Relaxed structures: P63mc InN(11-20) on Fm-3m NaBr(100)

1 cell of InN(11-20) on 2 of NaBr(100), with [1-100] along [001]; the film is strained by +2.9% and −4.0% in the plane and +0.9% along its normal. The learned potential PET-MAD placed the film on the substrate, for up to three pairs of terminations. DFT then relaxed up to 6 Å on each side of the interface, with the rest of the substrate held and the rest of the film rigid, and the same atoms of each slab alone.

The interface (14 Br, 26 In, 26 N and 14 Na atoms), relaxed in r2SCAN+rVV10:
80
Lattice="4.165 4.165 0 -4.165 4.165 0 0 0 56" pbc="T T F"
Br -2.081 6.242 7.178
Br 2.084 6.242 7.178
Na -4.162 4.162 7.308
Na 0.003 4.162 7.308
Na -2.074 2.085 10.169
Br 0 4.162 10.206
Na -2.074 6.25 10.169
Br 0 8.327 10.206
Na 0 0 13.139
Br -2.083 2.083 13.139
Br 2.083 2.083 13.139
Na 0 4.165 13.139
Br 0 0 16.084
Na -2.082 2.082 16.084
Na 2.083 2.083 16.084
Br 0 4.165 16.084
Na 0 0 19.029
Br -2.082 2.082 19.029
Br 2.083 2.083 19.029
Na 0 4.165 19.029
Na 2.081 2.085 21.944
Na 2.075 6.248 21.944
Br 0.001 0.004 21.987
Br -0.006 4.16 21.987
Br 2.066 6.172 24.86
Br -2.01 6.261 24.861
Na 0.008 4.168 25.052
Na -0.006 8.319 25.05
N -0.123 3.697 27.358
N -3.702 4.282 27.358
In 1.195 2.082 27.552
In -2.087 2.964 27.551
In 3.451 4.167 29.134
In -0.007 4.874 29.134
N 1.95 5.74 29.166
N -1.58 6.375 29.167
N -0.141 3.665 30.941
N -3.67 4.301 30.941
In 1.373 2.1 30.965
In -2.105 2.787 30.964
In 3.469 4.184 32.732
In -0.024 4.856 32.731
N 1.938 5.734 32.731
N -1.574 6.388 32.731
In 1.386 2.102 34.519
In -2.107 2.773 34.518
N -0.144 3.652 34.518
N -3.657 4.306 34.518
In 3.469 4.184 36.306
In -0.024 4.856 36.305
N 1.938 5.734 36.305
N -1.574 6.388 36.305
In 1.386 2.102 38.093
In -2.107 2.773 38.092
N -0.144 3.652 38.092
N -3.657 4.306 38.092
In 3.469 4.184 39.88
In -0.024 4.856 39.879
N 1.938 5.734 39.879
N -1.574 6.388 39.879
In 1.386 2.102 41.666
In -2.107 2.773 41.666
N -0.144 3.652 41.666
N -3.657 4.306 41.666
In 3.469 4.184 43.453
In -0.024 4.856 43.453
N 1.938 5.734 43.453
N -1.574 6.388 43.453
In 1.372 2.099 45.212
In -2.103 2.788 45.211
N -0.141 3.669 45.247
N -3.673 4.302 45.248
N 1.952 5.747 47.022
N -1.587 6.375 47.023
In 3.444 4.16 47.058
In 0.001 4.883 47.056
In 1.125 2.068 48.593
In -2.073 3.035 48.592
N -0.116 3.691 48.835
N -3.694 4.276 48.837

The strained slab of P63mc InN(11-20) alone (26 In and 26 N atoms), relaxed in r2SCAN+rVV10:
52
Lattice="4.165 4.165 0 -4.165 4.165 0 0 0 34.56" pbc="T T F"
N -0.133 3.699 6.537
N -3.704 4.293 6.537
In 1.132 2.085 6.759
In -2.09 3.028 6.759
In 3.44 4.173 8.316
In -0.013 4.886 8.316
N 1.94 5.749 8.347
N -1.589 6.385 8.347
N -0.147 3.673 10.13
N -3.678 4.307 10.131
In 1.367 2.106 10.151
In -2.111 2.793 10.151
In 3.462 4.19 11.919
In -0.031 4.862 11.918
N 1.932 5.74 11.918
N -1.581 6.394 11.919
In 1.38 2.108 13.706
In -2.113 2.78 13.705
N -0.151 3.658 13.705
N -3.663 4.312 13.706
In 3.462 4.19 15.493
In -0.031 4.862 15.492
N 1.932 5.74 15.492
N -1.581 6.394 15.493
In 1.38 2.108 17.28
In -2.113 2.78 17.279
N -0.151 3.658 17.279
N -3.663 4.312 17.28
In 3.462 4.19 19.067
In -0.031 4.862 19.066
N 1.932 5.74 19.066
N -1.581 6.394 19.067
In 1.38 2.108 20.854
In -2.113 2.78 20.853
N -0.151 3.658 20.853
N -3.663 4.312 20.854
In 3.462 4.19 22.641
In -0.031 4.862 22.64
N 1.932 5.74 22.64
N -1.581 6.394 22.641
In 1.366 2.105 24.4
In -2.11 2.794 24.399
N -0.148 3.675 24.435
N -3.68 4.308 24.435
In 3.437 4.166 26.245
In -0.005 4.889 26.243
N 1.946 5.753 26.21
N -1.594 6.381 26.211
In 1.119 2.074 27.78
In -2.079 3.041 27.779
N -0.122 3.697 28.022
N -3.7 4.282 28.024
